Relaxed structures: amorphous Sn33In29Ge25Si13 oxide

A learned potential made each cell by melting and quenching, and DFT then relaxed it at 0 K.

A cell of the glass, with its volume free (Ge9In10O65Si4Sn12), relaxed in r2SCAN+rVV10:
100
Lattice="10.9135 0 0 0 10.9135 0 0 0 10.9135" pbc="T T T"
Si 7.637 6.723 0.212
Ge 3.618 7.785 0.153
O 2.263 9.015 0.18
Ge 0.445 8.827 0.316
Sn 10.516 5.646 0.524
O 5.717 1.046 0.629
Sn 6.209 9.933 0.652
O 7.391 3.441 0.777
O 10.46 1.141 1.2
O 8.904 6.637 1.4
O 4.903 4.548 1.491
O 6.521 6.872 1.554
In 4.45 2.388 1.707
O 9.812 4.128 1.765
O 3.831 7.223 1.842
O 10.612 8.972 1.893
O 4.59 10.174 2.009
Si 8.279 3.549 2.093
O 1.048 5.504 2.167
Ge 5.215 6.028 2.318
O 7.242 9.652 2.388
Si 10.086 1.429 2.698
O 8.616 2.134 2.826
In 8.37 7.98 2.824
O 1.597 10.738 2.911
O 3.033 2.776 3.104
O 7.436 4.451 3.107
O 5.774 1.838 3.279
Ge 0.233 4.365 3.27
Sn 3.234 9.531 3.272
O 0.284 2.541 3.358
O 1.765 8.228 3.557
Ge 0.206 9.597 3.559
O 10.06 0.153 3.692
In 5.945 10.577 3.701
In 2.52 6.266 3.84
O 4.709 6.018 4.001
O 9.986 5.434 4.143
Sn 2.124 1.446 4.163
O 9.805 8.441 4.229
O 7.351 6.776 4.297
O 4.909 8.802 4.28
O 3.669 0.144 4.528
O 1.449 4.675 4.676
Ge 5.907 2.257 4.94
Sn 8.173 4.888 4.897
O 6.896 0.689 5.222
O 0.849 9.848 5.338
Sn 5.839 7.498 5.362
O 6.551 3.801 5.547
O 7.309 9.054 5.742
O 1.096 1.563 5.824
O 9.445 3.55 5.822
O 3.063 7.13 5.802
Sn 9.188 8.218 6.148
O 4.747 2.165 6.238
In 0.085 5.29 6.206
O 8.7 6.164 6.422
O 0.135 7.414 6.514
Sn 1.796 8.503 6.596
O 9.411 10.322 6.587
Ge 0.272 0.247 6.663
Ge 7.571 10.836 6.724
O 5.876 6.72 7.167
O 7.557 1.703 7.379
Sn 5.887 3.168 7.561
Sn 9.187 2.879 7.712
O 1.289 10.136 7.743
In 3.729 6.375 7.832
O 10.491 1.305 7.948
O 1.751 5.586 7.893
O 7.606 4.242 7.968
O 10.555 4.343 8.057
O 8.712 7.928 8.119
O 3.163 8.403 8.085
O 4.544 4.517 8.183
O 6.99 10.208 8.223
Sn 7.694 6.189 8.302
O 1.917 3.027 8.531
O 4.028 0.957 8.707
Si 1.109 4.409 8.817
In 3.028 10.142 9.206
In 8.585 9.517 9.389
Ge 2.96 2.053 9.541
O 5.923 2.833 9.504
O 9.084 2.403 9.729
O 6.452 6.154 9.996
In 10.757 1.144 10.132
O 8.813 5.952 10.094
O 3.609 6.37 10.07
O 10.55 9.896 10.078
O 1.891 0.81 10.244
In 4.939 4.634 10.282
O 0.775 4.451 10.388
O 4.753 9.022 10.432
Sn 7.293 1.869 10.501
O 0.392 7.234 10.597
O 3.539 3.073 10.83
O 7.565 8.366 10.821
O 7.876 10.91 10.774

A cell of the glass, with its volume free (Ge9In10O65Si5Sn11), relaxed in r2SCAN+rVV10:
100
Lattice="11.0442 0 0 0 11.0442 0 0 0 11.0442" pbc="T T T"
O 9.877 4.745 0.335
O 9.542 10.608 0.359
Sn 8.261 5.792 0.549
O 0.298 1.978 0.598
In 0.568 10.662 0.562
O 6.929 10.416 0.727
O 7.228 4.193 0.891
Ge 1.121 6.045 0.893
O 3.968 10.376 0.938
O 2.812 6.559 0.955
Ge 5.47 9.518 1.234
O 2.936 2.066 1.389
Sn 8.302 0.488 1.717
O 5.041 7.872 1.708
O 8.712 7.197 1.846
O 5.062 3.519 2.04
O 0.158 9.056 2.111
Si 6.684 3.423 2.2
Si 3.624 7.235 2.223
O 0.267 6.119 2.388
Ge 10.298 7.58 2.432
O 1.523 0.155 2.523
O 7.133 1.907 2.488
In 0.961 2.294 2.533
In 3.689 0.401 2.725
O 9.959 1.087 2.768
O 5.501 10.185 3.015
O 2.155 3.968 3.142
O 4.246 5.957 3.08
O 2.626 8.134 3.085
Ge 3.872 4.122 3.17
O 7.32 4.304 3.459
O 8.195 10.361 3.53
Sn 1.312 9.503 3.822
O 10.748 3.376 3.934
O 10.211 7.941 4.135
Ge 9.601 0.188 4.248
O 4.045 1.781 4.218
O 7.028 7.686 4.22
In 6.115 5.815 4.4
O 3.003 10.365 4.534
O 4.791 4.141 4.66
Sn 6.481 9.606 4.674
In 8.744 3.572 4.874
O 10.955 10.465 4.955
Ge 0.674 4.121 5.228
O 0.507 5.852 5.202
O 8.89 1.4 5.288
Sn 8.781 7.466 5.357
O 8.143 5.62 5.615
O 6.137 0.425 5.698
Ge 4.486 1.297 5.815
O 4.863 8.76 5.801
O 1.679 8.796 5.931
O 2.045 3.381 5.96
O 8.057 9.252 6.068
Ge 3.287 9.658 6.191
O 2.971 6.486 6.276
O 10.291 3.756 6.392
In 3.732 4.474 6.402
O 5.562 5.771 6.44
O 7.475 3.165 6.543
Sn 1.066 7.002 6.717
O 3.579 0.235 6.891
Sn 7.67 1.232 6.886
O 10.152 7.598 6.89
O 4.68 2.628 6.996
Sn 4.514 7.257 7.371
In 7.194 5.027 7.613
In 9.466 9.343 7.778
O 9.05 0.303 7.998
Si 10.313 4.231 7.963
O 0.747 4.988 7.982
O 3.526 8.947 7.975
O 6.283 7.388 8.248
O 9.096 5.178 8.419
O 3.935 5.507 8.467
O 6.573 1.034 8.558
O 1.612 7.156 8.78
O 10.399 2.902 8.889
Sn 5.23 2.511 8.959
O 6.323 4.056 9.205
O 10.938 9.219 9.172
Sn 2.255 5.046 9.311
O 7.908 9.098 9.251
O 3.147 3.181 9.545
Si 6.672 8.118 9.64
In 3.546 10.055 9.84
In 8.002 0.04 9.883
Si 0.862 8.163 9.856
O 1.918 0.482 10.136
O 4.453 1.106 10.129
O 5.419 8.961 10.302
O 7.084 6.921 10.618
Ge 2.879 1.828 10.721
O 1.922 9.014 10.734
Sn 9.874 2.895 10.76
O 0.132 7.151 10.934
O 8.253 1.81 11.029
O 1.381 4.596 10.995

A cell of the glass, with its volume free (Ge8In10O65Si5Sn12), relaxed in r2SCAN+rVV10:
100
Lattice="10.8918 0 0 0 10.8918 0 0 0 10.8918" pbc="T T T"
Sn 1.533 9.729 0.011
O 1.112 0.856 0.131
Si 5.407 1.841 0.076
O 6.976 6.997 0.225
Ge 4.901 9.629 0.22
O 8.509 4.373 0.436
O 3.527 5.51 0.393
O 3.356 10.423 0.463
O 0.502 5.334 0.58
O 10.512 9.324 0.636
Sn 10.791 7.304 0.756
O 1.776 7.906 0.774
Ge 7.865 5.833 1.136
In 8.846 10.503 1.23
In 2.757 1.729 1.297
O 4.963 2.11 1.644
O 5.18 8.545 1.553
O 7.497 1.049 1.969
Ge 0.912 4.357 2.035
O 9.326 6.556 2.019
O 10.697 3.067 2.141
O 2.549 3.675 2.138
In 4.345 5.13 2.157
O 6.551 5.351 2.236
O 8.167 8.986 2.48
O 1.885 0.475 2.697
O 9.992 0.66 2.699
In 8.868 2.459 2.983
O 3.832 6.898 3.117
O 0.785 5.684 3.218
Ge 4.481 8.637 3.213
O 4.636 10.525 3.15
Sn 5.946 1.169 3.329
Si 0.461 0.594 3.518
O 6.86 2.924 3.61
Ge 7.541 8.429 3.929
O 8.953 4.395 4.048
Sn 9.85 6.163 4.077
O 4.841 4.636 4.214
Sn 6.846 4.815 4.22
O 7.834 6.681 4.23
O 3.061 8.878 4.302
O 5.858 8.494 4.413
O 0.488 10.104 4.356
O 4.159 1.752 4.477
In 2.219 6.876 4.475
In 2.958 0.015 4.567
O 0.829 1.741 4.626
O 0.113 7.659 4.629
O 6.872 0.331 4.944
O 8.921 2.146 5.199
O 2.312 4.75 5.266
Sn 3.776 3.428 5.433
O 8.317 8.887 5.469
Sn 10.328 9.217 5.767
Ge 8.017 0.872 6.188
O 7.151 4.543 6.19
O 9.839 5.764 6.153
Sn 9.029 3.839 6.343
O 9.749 0.163 6.48
O 1.896 10.721 6.512
Sn 0.531 1.474 6.589
O 2.406 6.96 6.579
In 6.42 8.773 6.741
O 2.372 2.526 6.757
O 5.185 7.129 6.769
O 10.827 3.35 6.963
O 4.905 3.116 7.151
In 1.443 4.957 7.154
O 3.807 9.158 7.259
Si 3.729 7.511 7.365
O 7.165 10.597 7.444
O 10.451 8.42 7.526
O 7.96 2.155 7.56
Si 2.728 10.232 7.87
Sn 9.525 6.767 7.988
In 6.63 3.887 8.217
O 7.65 7.656 8.233
O 3.679 0.521 8.421
Sn 3.476 2.462 8.421
O 8.67 4.75 8.4
O 0.568 1.021 8.523
O 0.264 5.71 8.628
O 2.871 4.375 8.707
O 3.477 7.036 8.898
O 1.842 9.491 8.98
In 7.64 0.648 9.261
O 5.607 5.128 9.41
Ge 3.95 5.529 9.638
O 5.496 8.764 9.682
O 6.523 2.414 9.931
Ge 7.187 8.179 9.874
Si 0.019 1.504 9.955
O 0.248 3.085 10.041
Sn 10.031 4.671 10.023
O 9.509 6.809 10.15
O 8.018 9.66 10.294
O 9.405 1.031 10.362
O 3.915 2.323 10.388
O 5.806 0.253 10.81

A cell of the glass, with its volume free (Ge9In10O63Si4Sn11), relaxed in r2SCAN+rVV10:
97
Lattice="10.7528 0 0 0 10.7528 0 0 0 10.7528" pbc="T T T"
O 3.414 2.148 0.044
Sn 9.515 6.693 0.045
O 5.044 7.068 0.208
O 0.429 2.079 0.406
O 5.076 4.131 0.479
O 8.738 0.356 0.713
In 10.67 10.374 0.837
Ge 9.856 3.233 0.907
O 7.65 6.001 0.914
O 2.207 4.205 1.031
O 10.27 4.909 0.987
O 2.508 8.236 0.951
Sn 5.167 2.199 1.172
Ge 3.461 9.874 1.254
O 1.978 0.124 1.439
O 7.086 2.075 1.495
O 10.091 8.446 1.5
Sn 2.167 2.198 1.693
O 4.631 0.408 2.031
In 3.967 6.966 1.985
In 0.951 5.34 2.531
O 9.516 2.827 2.565
O 3.951 2.839 2.668
Ge 7.187 6.232 2.7
O 4.095 8.929 2.69
O 5.469 5.777 2.834
O 10.204 0.188 2.903
In 8.233 1.009 2.867
O 10.078 6.473 3.046
O 7.338 7.914 3.055
Si 10.336 8.059 3.109
O 2.797 5.83 3.202
O 1.156 8.386 3.492
O 1.565 2.026 3.586
Sn 4.963 10.307 3.912
O 6.995 10.427 3.945
In 4.233 4.45 3.961
O 7.287 2.459 4.135
O 7.718 5.358 4.111
Ge 0.239 1.064 4.201
O 0.365 4.303 4.396
O 9.598 8.754 4.383
In 9.033 3.832 4.469
O 4.887 1.384 4.937
Sn 7.69 8.725 4.903
O 9.668 1.828 5.108
O 5.494 8.623 5.072
O 3.231 10.275 5.086
Si 6.206 2.324 5.315
Sn 1.556 8.953 5.325
O 0.793 0.042 5.499
O 5.638 3.84 5.517
O 3.1 4.366 5.683
O 2.959 7.618 5.708
Ge 1.366 4.126 5.822
Si 4.471 7.978 6.198
Sn 3.081 1.108 6.329
In 6.711 5.458 6.382
O 7.676 7.346 6.414
O 1.52 2.423 6.481
O 8.508 4.452 6.49
O 6.943 1.635 6.599
O 4.885 6.441 6.615
O 8.21 9.829 6.672
In 9.041 1.057 6.995
O 1.021 5.344 7.01
O 0.836 8.798 7.213
O 4.512 9.015 7.433
O 4.421 1.686 7.642
In 2.993 5.656 7.573
O 2.227 0.286 8.001
O 9.838 2.901 7.998
Sn 7.899 8.415 8.151
Si 0.953 10.042 8.219
Sn 6.018 0.763 8.268
Ge 8.734 4.245 8.268
O 10.519 0.388 8.377
O 6.931 4.332 8.581
In 0.922 2.212 8.692
O 7.962 1.021 8.824
O 6.434 7.083 8.835
O 2.984 7.462 8.938
O 2.135 3.773 9.003
O 6.449 9.661 8.951
O 9.181 5.7 9.08
O 4.235 5.058 9.164
Sn 4.86 8.375 9.343
O 9.076 8.343 9.704
O 1.014 9.467 9.792
O 5.974 1.521 10.148
Sn 6.1 5.488 10.085
Ge 1.789 7.883 10.138
Ge 3.322 3.953 10.307
O 8.63 3.099 10.417
O 0.727 6.6 10.429
O 4.117 9.897 10.386
Ge 7.764 1.507 10.537

A cell of the glass, with its volume free (Ge9In10O65Si4Sn12), relaxed in r2SCAN+rVV10:
100
Lattice="10.895 0 0 0 10.895 0 0 0 10.895" pbc="T T T"
O 7.317 0.702 0.105
Sn 1.647 0.937 0.18
O 0.394 6.876 0.314
O 3.467 1.943 0.354
Ge 6.755 7.132 0.393
O 8.212 6.194 0.732
O 0.872 9.954 0.825
O 3.162 5.788 0.997
O 0.457 2.336 1.276
O 5.172 10.546 1.306
Ge 4.521 8.898 1.618
O 5.821 4.842 1.666
O 5.765 2.026 1.768
O 8.762 3.244 1.787
O 5.675 7.452 1.801
O 9.529 8.323 1.791
Sn 7.064 0.178 2.047
O 9.249 0.258 2.031
O 2.832 8.532 2.065
O 2.246 0.549 2.158
Ge 4.242 5.326 2.207
Ge 9.024 6.63 2.228
In 3.735 1.932 2.488
Sn 6.966 3.494 2.522
Ge 1.778 9.797 2.612
In 10.137 2.005 2.934
O 10.316 5.707 2.88
O 3.272 3.921 3.01
O 7.579 9.413 3.097
Ge 9.375 9.693 3.078
O 7.788 6.282 3.494
O 4.965 9.212 3.457
O 0.262 9.406 3.46
O 7.364 1.552 3.625
O 4.337 6.11 3.823
In 6.117 7.548 4.089
O 5.973 3.634 4.256
O 4.372 1.34 4.38
O 10.424 3.612 4.4
O 2.329 10.141 4.421
O 0.523 1.361 4.617
O 9.431 10.641 4.631
Sn 9.664 5.529 4.81
Sn 3.263 4.677 4.876
Ge 6.079 1.747 4.95
O 9.764 7.511 5.022
Sn 4.232 10.203 5.101
Si 0.363 2.737 5.523
Sn 0.504 10.232 5.464
O 6.112 10.891 5.474
O 7.137 8.415 5.715
O 1.813 3.472 5.782
O 8.267 4.564 5.848
O 4.166 8.292 5.766
In 8 10.241 6.052
O 4.355 3.988 6.32
Sn 6.333 4.373 6.276
O 2.507 5.936 6.261
O 1.235 8.396 6.335
O 5.992 6.376 6.39
O 6.626 2.391 6.464
Ge 2.802 7.638 6.611
O 10.533 5.569 6.752
O 10.376 2.602 6.867
O 9.969 9.635 6.886
Sn 10.192 7.609 6.99
O 0.987 0.467 7.116
Si 6.893 7.565 7.1
O 3.633 10.612 7.054
O 8.331 7.153 7.717
In 2.677 4.212 7.792
In 9.161 4.193 7.816
O 8.024 0.254 7.892
Ge 2.495 0.746 7.972
O 6.958 4.6 8.215
O 6.253 8.64 8.2
In 9.995 0.909 8.294
O 3.189 7.754 8.326
O 3.053 2.311 8.356
O 4.319 4.895 8.904
O 10.829 7.509 8.932
In 4.289 9.442 8.855
O 8.879 2.579 9.135
O 5.534 0.143 9.247
O 1.759 5.5 9.262
Si 5.849 4.642 9.392
Sn 7.421 10.136 9.487
O 2.557 10.709 9.505
O 0.495 1.661 9.654
O 10.13 4.921 9.693
Si 0.335 6.107 9.756
O 9.499 9.999 9.789
In 3.532 6.533 10.049
O 5.943 6.143 10.117
O 6.016 3.33 10.277
Sn 5.375 1.521 10.658
O 4.302 8.416 10.728
In 9.962 3.054 10.779
Sn 10.504 8.683 10.833
O 7.312 8.72 10.883
